Relaxed structures from a DFT study of these cases:
- (cyclopentadienyl)trimethoxohafnium adsorbed on β-Si3N4(0001) with 6.0 OH and 6.0 NH per nm²
- the reaction O-H* + HfCp(OMe)3 → O-Hf(C5H5)(OMe)2* + MeOH (HfCp(OMe)3 = (cyclopentadienyl)trimethoxohafnium) on β-Si3N4(0001) with 6.0 OH and 6.0 NH per nm²
- the reaction O-H* + HfCp(OMe)3 → O-Hf(OMe)3* + CpH (HfCp(OMe)3 = (cyclopentadienyl)trimethoxohafnium) on β-Si3N4(0001) with 6.0 OH and 6.0 NH per nm²

They can include metastable forms and reference structures, such as a clean host or a free molecule. Learned potentials proposed many of the starting structures, and made any amorphous part.

A slab (C8H50HfN60O12Si45), relaxed in r2SCAN+rVV10 with the first 60 atoms held:
176
Lattice="13.1581 0 0 -6.5791 11.3953 0 0 0 30" pbc="T T F"
H 10.907 0.976 6
H 6.859 1.361 6
H 1.971 1.461 6
H 4.328 4.775 6
H 0.28 5.159 6
H 8.55 5.26 6
H -2.251 8.573 6
H 6.859 8.958 6
H 1.971 9.058 6
H 4.546 1.866 6.36
H -0.657 2.727 6.36
H 9.268 3.005 6.359
H -2.033 5.664 6.36
H 5.922 6.525 6.36
H 2.69 6.803 6.359
H 4.546 9.463 6.36
H -0.657 10.323 6.36
H -3.89 10.602 6.359
N 8.772 0 7.197
Si 10.487 0.212 7.197
Si 7.731 1.378 7.197
Si 1.52 2.207 7.197
N -0.203 2.392 7.197
N 4.609 2.426 7.197
N 8.752 2.779 7.197
N 2.193 3.798 7.197
Si 3.908 4.011 7.197
Si 1.152 5.177 7.197
Si 8.099 6.006 7.197
N -1.97 6.225 7.197
N 6.376 6.19 7.197
N 2.173 6.577 7.197
N -4.386 7.597 7.197
Si -2.672 7.809 7.197
Si 7.731 8.975 7.197
Si 1.52 9.804 7.197
N -0.203 9.989 7.197
N 4.609 10.023 7.197
N -4.406 10.375 7.197
N 4.386 0 8.649
N 10.985 1.02 8.649
N 1.97 1.372 8.649
N 6.782 1.406 8.649
Si 5.059 1.591 8.649
Si -1.152 2.42 8.649
Si 9.251 3.586 8.649
N -2.193 3.798 8.649
N 4.406 4.818 8.649
N 0.203 5.205 8.649
N 8.549 5.171 8.649
Si -1.52 5.39 8.649
Si 5.427 6.218 8.649
Si 2.672 7.384 8.649
N 4.386 7.597 8.649
N -2.173 8.617 8.649
N 1.97 8.969 8.649
N 6.782 9.003 8.649
Si 5.059 9.188 8.649
Si -1.152 10.017 8.649
Si -3.908 11.183 8.649
N 8.771 -0.001 10.116
Si 10.491 0.203 10.105
Si 7.74 1.389 10.096
Si 1.504 2.209 10.098
N -0.223 2.394 10.104
N 4.613 2.409 10.098
N 8.763 2.791 10.099
N 2.193 3.799 10.118
Si 3.913 3.997 10.098
Si 1.16 5.188 10.099
Si 8.085 6.007 10.098
N -1.965 6.205 10.102
N 6.36 6.197 10.098
N 2.189 6.587 10.096
N -4.385 7.596 10.122
Si -2.664 7.793 10.098
Si 7.741 8.987 10.097
Si 1.505 9.806 10.097
N -0.221 9.992 10.1
N 4.616 10.009 10.101
N -4.392 10.387 10.098
N 1.959 1.38 11.543
N 6.796 1.423 11.544
N 4.422 4.791 11.548
N 1.941 8.967 11.545
N 10.985 0.998 11.563
Si 5.077 1.586 11.56
Si -1.162 2.403 11.577
Si 9.242 3.602 11.563
N 0.223 5.228 11.553
N 8.518 5.173 11.552
Si -1.497 5.38 11.567
Si 5.413 6.207 11.558
Si 2.67 7.401 11.557
N -2.163 8.59 11.55
N 6.802 9.027 11.55
Si 5.082 9.189 11.563
Si -1.165 10 11.562
Si -3.912 11.203 11.559
N 10.961 3.797 11.665
N 4.389 7.602 11.656
N -2.191 11.394 11.662
Si 10.475 0.221 13.034
Si 7.729 1.347 13.009
Si 1.533 2.213 13.014
N -0.154 2.403 12.952
N 4.572 2.441 12.971
N 8.745 2.73 12.967
Si 3.895 4.02 13.016
Si 1.161 5.153 13.018
Si 8.11 6.017 13.016
N -2.008 6.243 12.97
N 6.408 6.231 12.965
N 2.198 6.523 12.958
Si -2.687 7.817 13.017
Si 7.735 8.957 13.016
Si 1.534 9.807 13.011
N -0.171 10.009 12.972
N 4.576 10.04 12.978
N -4.392 10.327 12.965
N 2.201 3.792 13.149
N 2.189 11.384 13.123
N -4.384 7.595 13.152
H 4.086 1.816 13.615
H 9.51 2.63 13.633
H -2.454 5.624 13.645
H 2.97 6.43 13.618
H 6.108 6.954 13.62
H 4.101 9.417 13.631
H -3.619 10.234 13.624
H -0.467 10.734 13.627
H -0.514 2.876 13.782
H 1.858 0.41 14.19
H 6.012 1.946 14.217
H 8.422 4.226 14.219
H 5.283 5.225 14.194
H 1.879 8.015 14.212
H -1.307 9.005 14.221
H 6.016 9.557 14.218
O 6.745 1.312 14.313
O 2.051 1.356 14.306
O 4.373 4.898 14.307
O 0.214 5.189 14.34
O 8.601 5.176 14.325
H -0.52 5.817 14.253
O -2.219 8.682 14.322
O 6.752 8.929 14.319
O 2.054 8.967 14.312
O 10.802 1.044 14.388
H 10.811 3.837 14.594
H 11.642 1.414 14.701
C 10.993 3.635 15.656
O -0.942 2.939 15.798
H 3.666 2.239 15.98
H 10.153 3.041 16.035
H -2.162 4.604 16.17
H -0.536 7.284 16.507
O 2.104 3.4 16.608
H 1.207 6.942 16.597
H 4.113 3.783 16.737
C 3.414 2.944 16.777
C 0.249 6.821 17.116
Hf 0.31 3.589 17.233
O -0.041 5.472 17.329
H 3.531 2.428 17.738
H 11.868 0.958 18.019
H 0.3 7.36 18.068
H 1.36 0.81 18.41
C -0.686 1.671 18.559
C 0.708 1.596 18.76
C -1.15 2.879 19.136
H 10.988 3.233 19.138
C 1.11 2.755 19.474
C -0.038 3.54 19.715
H 2.119 3.001 19.77
H -0.061 4.496 20.215

A slab (H36N60O9Si45), relaxed in r2SCAN+rVV10 with the first 60 atoms held:
150
Lattice="13.1581 0 0 -6.5791 11.3953 0 0 0 30" pbc="T T F"
H 10.907 0.976 6
H 6.859 1.361 6
H 1.971 1.461 6
H 4.328 4.775 6
H 0.28 5.159 6
H 8.55 5.26 6
H -2.251 8.573 6
H 6.859 8.958 6
H 1.971 9.058 6
H 4.546 1.866 6.36
H -0.657 2.727 6.36
H 9.268 3.005 6.359
H -2.033 5.664 6.36
H 5.922 6.525 6.36
H 2.69 6.803 6.359
H 4.546 9.463 6.36
H -0.657 10.323 6.36
H -3.89 10.602 6.359
N 8.772 0 7.197
Si 10.487 0.212 7.197
Si 7.731 1.378 7.197
Si 1.52 2.207 7.197
N -0.203 2.392 7.197
N 4.609 2.426 7.197
N 8.752 2.779 7.197
N 2.193 3.798 7.197
Si 3.908 4.011 7.197
Si 1.152 5.177 7.197
Si 8.099 6.006 7.197
N -1.97 6.225 7.197
N 6.376 6.19 7.197
N 2.173 6.577 7.197
N -4.386 7.597 7.197
Si -2.672 7.809 7.197
Si 7.731 8.975 7.197
Si 1.52 9.804 7.197
N -0.203 9.989 7.197
N 4.609 10.023 7.197
N -4.406 10.375 7.197
N 4.386 0 8.649
N 10.985 1.02 8.649
N 1.97 1.372 8.649
N 6.782 1.406 8.649
Si 5.059 1.591 8.649
Si -1.152 2.42 8.649
Si 9.251 3.586 8.649
N -2.193 3.798 8.649
N 4.406 4.818 8.649
N 0.203 5.205 8.649
N 8.549 5.171 8.649
Si -1.52 5.39 8.649
Si 5.427 6.218 8.649
Si 2.672 7.384 8.649
N 4.386 7.597 8.649
N -2.173 8.617 8.649
N 1.97 8.969 8.649
N 6.782 9.003 8.649
Si 5.059 9.188 8.649
Si -1.152 10.017 8.649
Si -3.908 11.183 8.649
Si 10.496 0.199 10.098
Si 7.74 1.386 10.099
Si 1.505 2.208 10.101
N -0.221 2.397 10.099
N 4.617 2.414 10.101
N 8.762 2.79 10.101
N 2.19 3.798 10.116
Si 3.909 4.001 10.098
Si 1.16 5.189 10.098
Si 8.082 6.008 10.098
N -1.969 6.206 10.099
N 6.358 6.196 10.1
N 2.183 6.591 10.099
N -4.386 7.597 10.12
Si -2.666 7.795 10.097
Si 7.742 8.99 10.098
Si 1.507 9.805 10.096
N -0.218 9.992 10.097
N 4.616 10.006 10.101
N -4.39 10.39 10.102
N 2.197 11.394 10.121
N 11 0.996 11.549
N 4.387 4.817 11.54
N 0.217 5.23 11.548
N 8.521 5.174 11.549
N -2.161 8.59 11.548
N 1.948 8.973 11.547
N 1.945 1.377 11.552
N 6.801 1.406 11.556
Si 5.076 1.596 11.568
Si -1.158 2.408 11.565
Si 9.243 3.605 11.563
Si -1.502 5.385 11.563
Si 5.41 6.204 11.561
Si 2.667 7.4 11.563
N 6.803 9.025 11.55
Si 5.084 9.184 11.563
Si -1.165 10.002 11.557
Si -3.909 11.206 11.567
N 4.392 0 11.659
N 10.963 3.797 11.665
N 4.386 7.601 11.664
N 4.59 2.487 12.93
Si 10.483 0.221 13.013
Si 7.736 1.354 13.004
Si 1.554 2.218 13.027
N -0.159 2.422 12.966
N 8.758 2.73 12.974
Si 3.889 4.027 13.012
Si 1.148 5.161 13.017
Si 8.113 6.017 13.015
N -2.013 6.242 12.968
N 6.412 6.216 12.963
N 2.169 6.543 12.974
Si -2.689 7.819 13.015
Si 7.735 8.957 13.018
Si 1.542 9.811 13.009
N -0.162 10.011 12.962
N 4.578 10.041 12.972
N -4.397 10.33 12.968
N 2.19 3.808 13.142
N -4.385 7.596 13.147
N 2.206 11.393 13.147
H 9.543 2.629 13.618
H -0.462 3.136 13.629
H -2.477 5.622 13.631
H 2.943 6.439 13.631
H 6.095 6.912 13.638
H 4.113 9.42 13.635
H -3.638 10.258 13.644
H -0.484 10.723 13.615
H 4.6 1.96 13.795
H 11.845 1.415 14.243
H 8.438 4.232 14.228
H -0.562 5.764 14.243
H 1.874 8.039 14.248
H -1.302 8.986 14.232
H 1.838 0.448 14.279
O 10.93 1.095 14.319
O 6.712 1.313 14.298
O 2.029 1.395 14.347
O 4.332 4.895 14.323
O 0.165 5.125 14.32
H 5.263 5.161 14.286
O 8.633 5.179 14.317
O -2.22 8.684 14.318
O 6.757 8.918 14.324
O 2.056 8.991 14.324
H 6.033 9.561 14.254
H 7.138 1.075 15.127

A slab (C7H46HfN60O11Si45), relaxed in r2SCAN+rVV10 with the first 60 atoms held:
170
Lattice="13.1581 0 0 -6.5791 11.3953 0 0 0 30" pbc="T T F"
H 10.907 0.976 6
H 6.859 1.361 6
H 1.971 1.461 6
H 4.328 4.775 6
H 0.28 5.159 6
H 8.55 5.26 6
H -2.251 8.573 6
H 6.859 8.958 6
H 1.971 9.058 6
H 4.546 1.866 6.36
H -0.657 2.727 6.36
H 9.268 3.005 6.359
H -2.033 5.664 6.36
H 5.922 6.525 6.36
H 2.69 6.803 6.359
H 4.546 9.463 6.36
H -0.657 10.323 6.36
H -3.89 10.602 6.359
N 8.772 0 7.197
Si 10.487 0.212 7.197
Si 7.731 1.378 7.197
Si 1.52 2.207 7.197
N -0.203 2.392 7.197
N 4.609 2.426 7.197
N 8.752 2.779 7.197
N 2.193 3.798 7.197
Si 3.908 4.011 7.197
Si 1.152 5.177 7.197
Si 8.099 6.006 7.197
N -1.97 6.225 7.197
N 6.376 6.19 7.197
N 2.173 6.577 7.197
N -4.386 7.597 7.197
Si -2.672 7.809 7.197
Si 7.731 8.975 7.197
Si 1.52 9.804 7.197
N -0.203 9.989 7.197
N 4.609 10.023 7.197
N -4.406 10.375 7.197
N 4.386 0 8.649
N 10.985 1.02 8.649
N 1.97 1.372 8.649
N 6.782 1.406 8.649
Si 5.059 1.591 8.649
Si -1.152 2.42 8.649
Si 9.251 3.586 8.649
N -2.193 3.798 8.649
N 4.406 4.818 8.649
N 0.203 5.205 8.649
N 8.549 5.171 8.649
Si -1.52 5.39 8.649
Si 5.427 6.218 8.649
Si 2.672 7.384 8.649
N 4.386 7.597 8.649
N -2.173 8.617 8.649
N 1.97 8.969 8.649
N 6.782 9.003 8.649
Si 5.059 9.188 8.649
Si -1.152 10.017 8.649
Si -3.908 11.183 8.649
Si 10.496 0.196 10.098
Si 7.74 1.385 10.098
Si 1.501 2.208 10.098
N -0.224 2.4 10.099
N 4.617 2.413 10.101
N 8.759 2.792 10.1
N 2.188 3.797 10.117
Si 3.908 3.999 10.1
Si 1.159 5.189 10.098
Si 8.087 6.012 10.097
N -1.966 6.21 10.098
N 6.359 6.188 10.102
N 2.186 6.589 10.1
N -4.385 7.603 10.115
Si -2.666 7.798 10.097
Si 7.741 8.991 10.098
Si 1.507 9.804 10.098
N -0.218 9.994 10.097
N 4.613 10.001 10.101
N -4.391 10.39 10.101
N 2.197 11.392 10.119
N 11.003 0.991 11.548
N 1.933 1.374 11.55
N 6.799 1.394 11.548
N 0.215 5.236 11.55
N 8.55 5.194 11.544
N -2.153 8.593 11.547
N 6.801 9.03 11.55
Si 5.081 1.595 11.569
Si -1.17 2.41 11.561
Si 9.235 3.609 11.564
N 4.384 4.806 11.551
Si -1.507 5.386 11.56
Si 5.419 6.189 11.571
Si 2.674 7.397 11.562
N 1.943 8.966 11.551
Si 5.082 9.178 11.564
Si -1.164 10.009 11.556
Si -3.913 11.206 11.564
N 4.386 0.003 11.663
N 10.96 3.8 11.661
N 4.392 7.591 11.669
N 4.564 2.468 12.942
N 8.733 2.726 12.94
Si 10.475 0.223 13.011
Si 7.732 1.354 13.008
Si 1.533 2.219 13.016
N -0.176 2.427 12.969
Si 3.88 4.018 13.018
Si 1.145 5.164 13.016
Si 8.128 6.019 13.012
N -2.013 6.242 12.972
N 6.434 6.185 12.952
N 2.182 6.535 12.977
Si -2.683 7.824 13.011
Si 7.731 8.954 13.016
Si 1.54 9.811 13.012
N -0.167 10.022 12.968
N 4.572 10.037 12.97
N -4.4 10.334 12.972
N 2.175 3.804 13.141
N -4.375 7.608 13.129
N 2.203 11.385 13.143
H -0.475 3.154 13.619
H -2.478 5.618 13.63
H 2.956 6.441 13.633
H 4.104 9.415 13.628
H -3.623 10.235 13.625
H -0.47 10.752 13.61
H 4.354 1.876 13.741
H 9.375 2.84 13.716
H 6.033 6.724 13.714
H 1.853 0.415 14.183
H 11.86 1.412 14.206
H -0.575 5.772 14.21
H 1.867 8.023 14.219
H -1.294 9.018 14.186
H 6.025 9.555 14.233
O 10.957 1.066 14.328
O 6.769 1.332 14.312
O 2.005 1.367 14.323
O 0.16 5.145 14.321
O 8.682 5.228 14.329
O -2.202 8.69 14.313
O 6.762 8.93 14.331
O 2.034 8.976 14.33
O 4.304 4.863 14.352
H 8.043 4.615 14.741
H 5.212 4.704 14.659
O 6.672 4.082 15.787
H 9.449 1.02 16.109
Hf 6.479 2.122 16.079
H 6.788 6.123 16.083
O 4.613 1.913 16.368
C 6.607 5.208 16.653
H 2.94 0.808 16.815
C 8.676 1.187 16.847
H 2.722 2.561 16.805
H 0.971 10.662 16.815
C 3.41 1.758 17.075
H 5.619 5.272 17.119
C 7.669 0.261 17.222
H 7.369 5.141 17.435
H 9.065 3.272 17.515
C 8.472 2.372 17.589
C 6.852 0.874 18.203
H 3.597 1.785 18.154
C 7.343 2.183 18.426
H 5.99 0.43 18.678
H 6.927 2.909 19.11

A slab (C7H46HfN60O11Si45), relaxed in r2SCAN+rVV10 with the first 60 atoms held:
170
Lattice="13.1581 0 0 -6.5791 11.3953 0 0 0 30" pbc="T T F"
H 10.907 0.976 6
H 6.859 1.361 6
H 1.971 1.461 6
H 4.328 4.775 6
H 0.28 5.159 6
H 8.55 5.26 6
H -2.251 8.573 6
H 6.859 8.958 6
H 1.971 9.058 6
H 4.546 1.866 6.36
H -0.657 2.727 6.36
H 9.268 3.005 6.359
H -2.033 5.664 6.36
H 5.922 6.525 6.36
H 2.69 6.803 6.359
H 4.546 9.463 6.36
H -0.657 10.323 6.36
H -3.89 10.602 6.359
N 8.772 0 7.197
Si 10.487 0.212 7.197
Si 7.731 1.378 7.197
Si 1.52 2.207 7.197
N -0.203 2.392 7.197
N 4.609 2.426 7.197
N 8.752 2.779 7.197
N 2.193 3.798 7.197
Si 3.908 4.011 7.197
Si 1.152 5.177 7.197
Si 8.099 6.006 7.197
N -1.97 6.225 7.197
N 6.376 6.19 7.197
N 2.173 6.577 7.197
N -4.386 7.597 7.197
Si -2.672 7.809 7.197
Si 7.731 8.975 7.197
Si 1.52 9.804 7.197
N -0.203 9.989 7.197
N 4.609 10.023 7.197
N -4.406 10.375 7.197
N 4.386 0 8.649
N 10.985 1.02 8.649
N 1.97 1.372 8.649
N 6.782 1.406 8.649
Si 5.059 1.591 8.649
Si -1.152 2.42 8.649
Si 9.251 3.586 8.649
N -2.193 3.798 8.649
N 4.406 4.818 8.649
N 0.203 5.205 8.649
N 8.549 5.171 8.649
Si -1.52 5.39 8.649
Si 5.427 6.218 8.649
Si 2.672 7.384 8.649
N 4.386 7.597 8.649
N -2.173 8.617 8.649
N 1.97 8.969 8.649
N 6.782 9.003 8.649
Si 5.059 9.188 8.649
Si -1.152 10.017 8.649
Si -3.908 11.183 8.649
Si 10.496 0.196 10.098
Si 7.74 1.386 10.098
Si 1.501 2.208 10.098
N -0.224 2.401 10.099
N 4.617 2.413 10.101
N 8.758 2.793 10.1
N 2.188 3.797 10.117
Si 3.908 3.999 10.099
Si 1.159 5.189 10.099
Si 8.087 6.012 10.098
N -1.967 6.209 10.098
N 6.359 6.188 10.102
N 2.186 6.589 10.1
N -4.385 7.603 10.116
Si -2.666 7.797 10.097
Si 7.741 8.991 10.099
Si 1.507 9.805 10.098
N -0.218 9.993 10.097
N 4.614 10.002 10.102
N -4.391 10.39 10.101
N 2.197 11.392 10.12
N 11.003 0.992 11.548
N 1.933 1.374 11.55
N 6.799 1.394 11.547
N 8.549 5.194 11.546
N -2.154 8.592 11.548
Si 5.081 1.595 11.569
Si -1.169 2.411 11.561
Si 9.235 3.609 11.564
N 4.383 4.807 11.55
N 0.216 5.237 11.55
Si -1.507 5.386 11.56
Si 5.418 6.189 11.571
Si 2.674 7.397 11.563
N 1.944 8.966 11.551
N 6.801 9.03 11.55
Si 5.082 9.178 11.564
Si -1.165 10.009 11.556
Si -3.913 11.206 11.565
N 4.387 0.003 11.663
N 10.96 3.8 11.66
N 4.392 7.591 11.667
N 4.564 2.467 12.941
N 8.733 2.727 12.941
Si 10.476 0.223 13.012
Si 7.732 1.355 13.007
Si 1.534 2.219 13.016
N -0.175 2.428 12.968
Si 3.88 4.017 13.017
Si 1.146 5.164 13.016
Si 8.124 6.018 13.014
N -2.015 6.241 12.971
N 6.432 6.185 12.952
N 2.182 6.536 12.977
Si -2.684 7.823 13.012
Si 7.731 8.953 13.017
Si 1.54 9.813 13.011
N -0.166 10.023 12.968
N 4.572 10.037 12.969
N -4.399 10.333 12.972
N 2.176 3.804 13.138
N -4.376 7.607 13.132
N 2.204 11.386 13.143
H -0.474 3.154 13.618
H -2.477 5.616 13.631
H 2.956 6.442 13.634
H 4.108 9.415 13.63
H -3.623 10.237 13.626
H -0.469 10.755 13.608
H 4.358 1.876 13.741
H 9.379 2.837 13.714
H 6.027 6.713 13.719
H 1.852 0.42 14.194
H 11.866 1.413 14.198
H -0.57 5.774 14.22
H 1.864 8.027 14.227
H -1.296 9.018 14.189
H 6.028 9.56 14.238
O 10.963 1.068 14.325
O 6.766 1.331 14.307
O 2.007 1.371 14.326
O 0.163 5.144 14.323
O 8.672 5.229 14.336
O -2.203 8.688 14.315
O 6.763 8.932 14.333
O 2.032 8.98 14.332
O 4.307 4.861 14.351
H 8.042 4.603 14.738
H 5.209 4.685 14.666
O 6.651 4.049 15.819
H 9.568 1.337 16.141
Hf 6.489 2.084 16.091
H 6.845 6.083 16.12
O 4.632 1.813 16.392
H 1.307 10.695 16.52
C 6.548 5.185 16.669
H 3.156 0.452 16.829
H 2.661 2.15 16.834
C 8.751 1.323 16.851
H 5.518 5.306 17.016
C 7.861 0.238 17.057
C 3.468 1.464 17.096
H 7.208 5.084 17.535
C 8.371 2.366 17.727
H 8.851 3.331 17.802
C 6.932 0.616 18.054
H 3.649 1.508 18.176
H 6.115 0.013 18.422
C 7.244 1.936 18.468
H 6.711 2.511 19.212

A slab (H36N60O9Si45), relaxed in r2SCAN+rVV10 with the first 60 atoms held:
150
Lattice="13.1581 0 0 -6.5791 11.3953 0 0 0 30" pbc="T T F"
H 10.907 0.976 6
H 6.859 1.361 6
H 1.971 1.461 6
H 4.328 4.775 6
H 0.28 5.159 6
H 8.55 5.26 6
H -2.251 8.573 6
H 6.859 8.958 6
H 1.971 9.058 6
H 4.546 1.866 6.36
H -0.657 2.727 6.36
H 9.268 3.005 6.359
H -2.033 5.664 6.36
H 5.922 6.525 6.36
H 2.69 6.803 6.359
H 4.546 9.463 6.36
H -0.657 10.323 6.36
H -3.89 10.602 6.359
N 8.772 0 7.197
Si 10.487 0.212 7.197
Si 7.731 1.378 7.197
Si 1.52 2.207 7.197
N -0.203 2.392 7.197
N 4.609 2.426 7.197
N 8.752 2.779 7.197
N 2.193 3.798 7.197
Si 3.908 4.011 7.197
Si 1.152 5.177 7.197
Si 8.099 6.006 7.197
N -1.97 6.225 7.197
N 6.376 6.19 7.197
N 2.173 6.577 7.197
N -4.386 7.597 7.197
Si -2.672 7.809 7.197
Si 7.731 8.975 7.197
Si 1.52 9.804 7.197
N -0.203 9.989 7.197
N 4.609 10.023 7.197
N -4.406 10.375 7.197
N 4.386 0 8.649
N 10.985 1.02 8.649
N 1.97 1.372 8.649
N 6.782 1.406 8.649
Si 5.059 1.591 8.649
Si -1.152 2.42 8.649
Si 9.251 3.586 8.649
N -2.193 3.798 8.649
N 4.406 4.818 8.649
N 0.203 5.205 8.649
N 8.549 5.171 8.649
Si -1.52 5.39 8.649
Si 5.427 6.218 8.649
Si 2.672 7.384 8.649
N 4.386 7.597 8.649
N -2.173 8.617 8.649
N 1.97 8.969 8.649
N 6.782 9.003 8.649
Si 5.059 9.188 8.649
Si -1.152 10.017 8.649
Si -3.908 11.183 8.649
N 8.772 0 10.122
Si 10.492 0.197 10.098
Si 7.743 1.393 10.097
Si 1.511 2.211 10.097
N -0.215 2.393 10.099
N 4.617 2.413 10.098
N 8.771 2.791 10.101
N 2.196 3.801 10.123
Si 3.916 3.999 10.096
Si 1.159 5.187 10.099
Si 8.085 6.006 10.101
N -1.961 6.212 10.099
N 6.358 6.192 10.098
N 2.181 6.59 10.103
N 8.771 7.594 10.114
Si -2.669 7.801 10.1
Si 7.737 8.982 10.098
Si 1.5 9.807 10.098
N -0.224 9.996 10.101
N 4.61 10.004 10.098
N -4.403 10.392 10.099
N 10.998 0.993 11.549
N 6.804 1.431 11.549
N 4.418 4.798 11.547
N -2.195 8.617 11.542
N 6.789 8.992 11.538
N 1.966 1.39 11.554
Si 5.084 1.586 11.555
Si -1.164 2.404 11.558
Si 9.251 3.608 11.566
N 0.219 5.207 11.558
N 8.521 5.171 11.551
Si -1.509 5.399 11.569
Si 5.423 6.209 11.563
Si 2.662 7.408 11.562
N 1.938 8.974 11.551
Si 5.078 9.18 11.559
Si -1.177 10.005 11.564
Si -3.919 11.193 11.567
N 4.383 0.009 11.66
N -2.184 3.798 11.661
N 4.38 7.593 11.664
N -2.008 6.291 12.922
N -4.459 10.337 12.931
Si 10.47 0.218 13.014
Si 7.735 1.361 13.016
Si 1.546 2.22 12.999
N -0.157 2.416 12.97
N 4.581 2.45 12.964
N 8.766 2.73 12.967
Si 3.905 4.024 13.006
Si 1.153 5.165 13.002
Si 8.131 6.012 13.028
N 6.414 6.211 12.971
N 2.178 6.537 12.981
Si -2.703 7.841 13.021
Si 7.72 8.956 13.013
Si 1.529 9.818 13.016
N -0.17 10.019 12.962
N 4.564 10.038 12.962
N 8.759 7.6 13.144
N 8.773 0 13.153
N 2.204 3.808 13.155
H 4.123 1.811 13.611
H 9.528 2.655 13.639
H -0.478 3.138 13.612
H 2.972 6.425 13.612
H 6.121 6.94 13.623
H 4.114 9.416 13.632
H -0.499 10.696 13.648
H -2.011 5.762 13.785
H -3.988 10.591 13.791
H 11.869 1.379 14.212
H 6.034 1.983 14.228
H 5.266 5.22 14.229
H 1.868 8.026 14.205
O 10.949 1.082 14.316
O 6.754 1.338 14.322
O 2.087 1.356 14.3
H 8.419 4.231 14.26
O 4.355 4.885 14.322
O 0.12 5.123 14.29
O 8.601 5.179 14.345
O -2.233 8.661 14.347
H -1.303 8.923 14.301
O 6.741 8.911 14.321
O 2.046 8.975 14.318
H 6.04 9.579 14.267
H 2.144 1.864 15.114
H 0.543 5.06 15.15

A slab (C3H44HfN60O12Si45), relaxed in r2SCAN+rVV10 with the first 60 atoms held:
165
Lattice="13.1581 0 0 -6.5791 11.3953 0 0 0 30" pbc="T T F"
H 10.907 0.976 6
H 6.859 1.361 6
H 1.971 1.461 6
H 4.328 4.775 6
H 0.28 5.159 6
H 8.55 5.26 6
H -2.251 8.573 6
H 6.859 8.958 6
H 1.971 9.058 6
H 4.546 1.866 6.36
H -0.657 2.727 6.36
H 9.268 3.005 6.359
H -2.033 5.664 6.36
H 5.922 6.525 6.36
H 2.69 6.803 6.359
H 4.546 9.463 6.36
H -0.657 10.323 6.36
H -3.89 10.602 6.359
N 8.772 0 7.197
Si 10.487 0.212 7.197
Si 7.731 1.378 7.197
Si 1.52 2.207 7.197
N -0.203 2.392 7.197
N 4.609 2.426 7.197
N 8.752 2.779 7.197
N 2.193 3.798 7.197
Si 3.908 4.011 7.197
Si 1.152 5.177 7.197
Si 8.099 6.006 7.197
N -1.97 6.225 7.197
N 6.376 6.19 7.197
N 2.173 6.577 7.197
N -4.386 7.597 7.197
Si -2.672 7.809 7.197
Si 7.731 8.975 7.197
Si 1.52 9.804 7.197
N -0.203 9.989 7.197
N 4.609 10.023 7.197
N -4.406 10.375 7.197
N 4.386 0 8.649
N 10.985 1.02 8.649
N 1.97 1.372 8.649
N 6.782 1.406 8.649
Si 5.059 1.591 8.649
Si -1.152 2.42 8.649
Si 9.251 3.586 8.649
N -2.193 3.798 8.649
N 4.406 4.818 8.649
N 0.203 5.205 8.649
N 8.549 5.171 8.649
Si -1.52 5.39 8.649
Si 5.427 6.218 8.649
Si 2.672 7.384 8.649
N 4.386 7.597 8.649
N -2.173 8.617 8.649
N 1.97 8.969 8.649
N 6.782 9.003 8.649
Si 5.059 9.188 8.649
Si -1.152 10.017 8.649
Si -3.908 11.183 8.649
Si 10.486 0.2 10.098
Si 7.741 1.393 10.096
Si 1.513 2.212 10.095
N -0.215 2.385 10.099
N 4.617 2.413 10.098
N 8.769 2.791 10.101
N 2.197 3.801 10.115
Si 3.916 3.999 10.096
Si 1.16 5.187 10.1
Si 8.086 6.005 10.102
N -1.964 6.208 10.102
N 6.359 6.197 10.098
N 2.186 6.588 10.101
N 8.77 7.594 10.118
Si -2.668 7.797 10.099
Si 7.739 8.984 10.097
Si 1.5 9.806 10.096
N -0.224 9.993 10.102
N 4.611 10.007 10.103
N -4.401 10.391 10.097
N 2.188 11.394 10.116
N 1.985 1.392 11.542
N 6.799 1.433 11.547
N 4.425 4.797 11.546
N -2.195 8.613 11.542
N 1.94 8.97 11.547
N 6.794 9.007 11.544
N 10.976 0.998 11.553
Si 5.079 1.586 11.557
Si -1.159 2.395 11.562
Si 9.258 3.605 11.564
N 0.225 5.207 11.553
N 8.525 5.17 11.554
Si -1.498 5.389 11.571
Si 5.422 6.212 11.563
Si 2.661 7.4 11.564
Si 5.079 9.187 11.565
Si -1.178 9.999 11.562
Si -3.915 11.196 11.561
N 4.386 0.005 11.663
N -2.182 3.792 11.659
N 4.382 7.6 11.673
N -0.139 2.379 12.937
N -1.982 6.287 12.929
N -4.432 10.329 12.933
Si 10.459 0.227 13.015
Si 7.732 1.358 13.009
Si 1.555 2.215 12.995
N 4.578 2.446 12.971
N 8.766 2.726 12.967
Si 3.903 4.026 13.008
Si 1.144 5.151 13.016
Si 8.134 6.007 13.03
N 6.419 6.219 12.968
N 2.165 6.535 12.975
Si -2.689 7.827 13.02
Si 7.737 8.951 13.006
Si 1.522 9.81 13.007
N -0.179 10.006 12.968
N 4.576 10.049 12.986
N 2.21 3.805 13.13
N 2.18 11.386 13.122
N 8.77 7.593 13.154
H 4.112 1.819 13.625
H 9.521 2.67 13.648
H 2.943 6.435 13.627
H 6.125 6.947 13.618
H 4.082 9.419 13.619
H -0.491 10.711 13.634
H -0.586 2.839 13.722
H -3.823 10.46 13.733
H -1.867 5.79 13.805
H 6.023 1.972 14.206
H 8.404 4.219 14.241
H 5.278 5.224 14.203
H 1.859 8.031 14.221
H 6.028 9.57 14.189
O 10.864 1.104 14.334
O 6.752 1.338 14.319
O 2.023 1.423 14.349
O 4.371 4.886 14.318
O 0.17 5.142 14.333
O -2.226 8.665 14.344
H -1.302 8.947 14.266
O 6.748 8.925 14.313
O 2.051 8.981 14.316
O 8.584 5.166 14.351
H 11.603 0.774 14.88
H 0.407 4.482 15.008
O 12.75 0.106 16.065
Hf 1.074 1.352 16.062
O 0.172 3.077 16.214
H -1.341 4.475 16.344
H 4.462 10.369 16.264
H 11.312 2.797 16.627
H 5.985 9.53 16.639
C 5.448 10.474 16.726
C -1.047 3.525 16.797
O 2.266 1.031 17.502
H 5.311 10.726 17.78
H -0.917 3.677 17.871
H 4.027 0.164 18.103
C 3.281 0.88 18.457
H 3.771 1.838 18.642
H 2.858 0.513 19.395
